Relaxed structures: F-43m TiPtGe(110) on F-43m InP(110)

1 cell of TiPtGe(110) on 1 of InP(110), with [1-10] along [1-10]; the film is strained by −0.9% and −0.9% in the plane and +0.8% along its normal. The learned potential PET-MAD placed the film on the substrate, for up to three pairs of terminations. DFT then relaxed up to 6 Å on each side of the interface, with the rest of the substrate held and the rest of the film rigid, and the same atoms of each slab alone.

The interface (11 Ge, 11 In, 11 P, 11 Pt and 11 Ti atoms), relaxed in r2SCAN+rVV10:
55
Lattice="4.162 0 0 0 5.886 0 0 0 57.6" pbc="T T F"
P 2.079 4.235 6.647
In 4.16 5.468 7.308
In 2.084 2.93 8.867
P 0.002 1.466 8.967
P 2.082 4.383 11.001
In 0.002 5.865 11.061
P 0 1.472 13.108
In 2.081 2.943 13.108
In 0 0 15.189
P 2.081 4.415 15.189
P 0 1.472 17.27
In 2.081 2.943 17.27
In 0 0 19.351
P 2.081 4.415 19.351
P 0 1.472 21.432
In 2.081 2.943 21.432
P 2.085 4.395 23.535
In 0.004 5.855 23.476
P 0.008 1.504 25.508
In 2.089 2.986 25.684
In 0.009 0.136 27.568
P 2.094 4.242 27.893
Ti 0.019 4.334 29.733
Ge 0.019 1.379 29.911
Pt 2.1 2.843 29.874
Ti 2.101 1.312 31.898
Pt 0.02 5.697 31.922
Ge 2.101 4.248 31.952
Ge 0.02 1.272 34.033
Pt 2.101 2.755 34.032
Ti 0.02 4.233 34.031
Ti 2.102 1.29 36.141
Ge 2.101 4.215 36.143
Pt 0.021 5.696 36.141
Ge 0.02 1.272 38.258
Pt 2.103 2.753 38.257
Ti 0.021 4.233 38.256
Ti 2.102 1.29 40.372
Ge 2.101 4.215 40.374
Pt 0.021 5.696 40.372
Ge 0.02 1.272 42.489
Pt 2.103 2.753 42.487
Ti 0.021 4.233 42.487
Ti 2.102 1.29 44.603
Ge 2.101 4.215 44.604
Pt 0.021 5.696 44.603
Ge 0.019 1.278 46.703
Pt 2.1 2.76 46.717
Ti 0.021 4.234 46.699
Ti 2.101 1.279 48.842
Ge 2.1 4.239 48.801
Pt 0.019 5.683 48.795
Pt 2.1 2.736 50.81
Ti 0.021 4.233 50.894
Ge 0.015 1.258 50.995

The strained slab of F-43m TiPtGe(110) alone (11 Ge, 11 Pt and 11 Ti atoms), relaxed in r2SCAN+rVV10:
33
Lattice="4.162 0 0 0 5.886 0 0 0 34.56" pbc="T T F"
Ge 0.026 1.241 6.648
Pt 2.107 2.782 6.839
Ti 0.026 4.284 6.761
Ti 2.107 1.279 8.801
Ge 2.107 4.232 8.851
Pt 0.026 5.663 8.854
Ge 0.027 1.268 10.944
Pt 2.107 2.751 10.944
Ti 0.027 4.219 10.952
Ti 2.108 1.285 13.054
Ge 2.107 4.21 13.056
Pt 0.027 5.691 13.054
Ge 0.026 1.267 15.171
Pt 2.108 2.748 15.17
Ti 0.027 4.228 15.17
Ti 2.108 1.285 17.285
Ge 2.107 4.21 17.287
Pt 0.027 5.691 17.285
Ge 0.026 1.267 19.402
Pt 2.108 2.748 19.401
Ti 0.027 4.228 19.401
Ti 2.108 1.285 21.516
Ge 2.107 4.21 21.517
Pt 0.027 5.691 21.516
Ge 0.025 1.272 23.616
Pt 2.106 2.755 23.631
Ti 0.027 4.229 23.612
Ge 2.107 4.234 25.715
Pt 0.025 5.678 25.708
Ti 2.107 1.274 25.755
Pt 2.106 2.731 27.723
Ti 0.027 4.228 27.807
Ge 0.021 1.253 27.908
